Relaxed structures: Al0.625Ga0.375As0.1875P0.8125/AlP on Al0.75Ga0.25P(001)

Each layer is strained to the substrate's lattice, and an alloy is one quasirandom cell.

Bulk Al0.625Ga0.375As0.1875P0.8125, strained in its (001) plane (10 Al, 3 As, 6 Ga and 13 P atoms), relaxed in r2SCAN+rVV10:
32
Lattice="7.716 0 0 0 7.716 0 0 0 11.0476" pbc="T T T"
Al 3.898 0.044 0.689
Al 7.677 0.003 0.653
Al 3.863 3.815 0.734
Al 7.71 3.855 0.697
As 1.922 0.002 2.083
P 5.796 0.006 2.085
P 1.921 3.85 2.082
P 5.795 3.853 2.078
Al 5.787 5.774 3.447
Al 5.792 1.942 3.451
Ga 1.92 1.969 3.5
Al 1.929 5.742 3.492
P 3.87 1.943 4.834
P 7.701 1.941 4.834
P 3.871 5.771 4.838
P 7.703 5.769 4.838
Al 3.899 0.001 6.182
Al 7.675 0.006 6.174
Ga 7.709 3.845 6.218
Ga 3.864 3.854 6.228
As 1.924 0.01 7.581
P 5.793 0.013 7.586
P 1.922 3.85 7.586
P 5.793 3.854 7.583
Al 5.828 5.783 8.928
Ga 5.79 1.945 8.963
Ga 1.927 1.971 9.008
Ga 1.89 5.748 8.972
P 3.872 1.945 10.351
P 7.702 1.944 10.354
As 3.874 5.772 10.357
P 7.702 5.772 10.356

A superlattice of the two layers (41 Al, 4 As, 7 Ga and 44 P atoms), relaxed in r2SCAN:
96
Lattice="7.716 0 0 0 7.716 0 0 0 32.9802" pbc="T T T"
Al 3.901 0.001 0.677
Al 7.674 0 0.678
Al 0.002 3.858 0.708
Al 3.856 3.858 0.707
P 1.93 3.861 2.084
P 5.786 3.861 2.066
As 1.931 7.707 2.087
P 5.786 7.714 2.092
Al 5.782 1.946 3.442
Ga 1.932 1.969 3.491
Al 1.93 5.741 3.505
Al 5.786 5.771 3.454
P 3.872 1.944 4.839
P 7.701 1.943 4.82
P 3.874 5.77 4.847
P 7.701 5.769 4.843
Al 3.901 0.002 6.186
Al 7.674 0.01 6.171
Ga 7.709 3.842 6.219
Ga 3.864 3.852 6.234
As 1.922 0.011 7.584
P 5.795 0.014 7.588
P 1.921 3.849 7.591
P 5.795 3.852 7.587
Al 5.829 5.783 8.931
Ga 5.79 1.944 8.969
Ga 1.926 1.971 9.014
Ga 1.889 5.748 8.978
P 3.873 1.947 10.359
P 7.701 1.946 10.361
As 3.876 5.77 10.364
P 7.7 5.77 10.362
Al 3.9 0.045 11.741
Al 7.676 0.003 11.702
Al 3.867 3.814 11.794
Al 7.706 3.855 11.755
As 1.92 0.003 13.129
P 5.798 0.008 13.134
P 1.919 3.849 13.135
P 5.797 3.85 13.151
Al 5.796 1.927 14.519
Al 1.929 5.744 14.539
Al 5.787 5.788 14.505
Ga 1.915 1.966 14.552
P 3.865 1.934 15.891
P 7.704 1.934 15.912
P 3.866 5.781 15.888
P 7.708 5.781 15.891
Al 3.855 0 17.252
Al 3.866 3.857 17.263
Al 7.707 3.862 17.271
Al 0.002 7.711 17.26
P 1.931 3.859 18.625
P 5.784 3.858 18.641
P 1.931 7.714 18.625
P 5.784 7.715 18.624
Al 1.929 1.929 19.993
Al 5.786 1.925 19.998
Al 1.93 5.786 19.995
Al 5.785 5.79 19.999
P 0.001 1.927 21.363
P 3.857 1.928 21.364
P 0.001 5.788 21.363
P 3.857 5.788 21.366
Al 0.001 0 22.732
Al 3.857 0 22.733
Al 0 3.858 22.73
Al 3.858 3.857 22.731
P 1.929 0 24.099
P 5.787 0 24.099
P 1.929 3.858 24.099
P 5.787 3.858 24.099
Al 1.929 1.928 25.466
Al 5.787 1.929 25.467
Al 1.929 5.788 25.466
Al 5.787 5.787 25.467
P 0.001 1.928 26.835
P 3.857 1.928 26.834
P 0.001 5.788 26.834
P 3.857 5.788 26.834
Al 0 0 28.204
Al 3.858 0 28.204
Al 0.004 3.858 28.199
Al 3.854 3.858 28.199
P 1.929 0 29.573
P 5.787 0 29.574
P 1.929 3.858 29.574
P 5.787 3.858 29.557
Al 1.928 1.928 30.942
Al 5.788 1.939 30.93
Al 1.93 5.788 30.943
Al 5.785 5.777 30.933
P 3.865 1.937 32.304
P 7.71 1.937 32.306
P 3.863 5.78 32.305
P 7.711 5.779 32.305
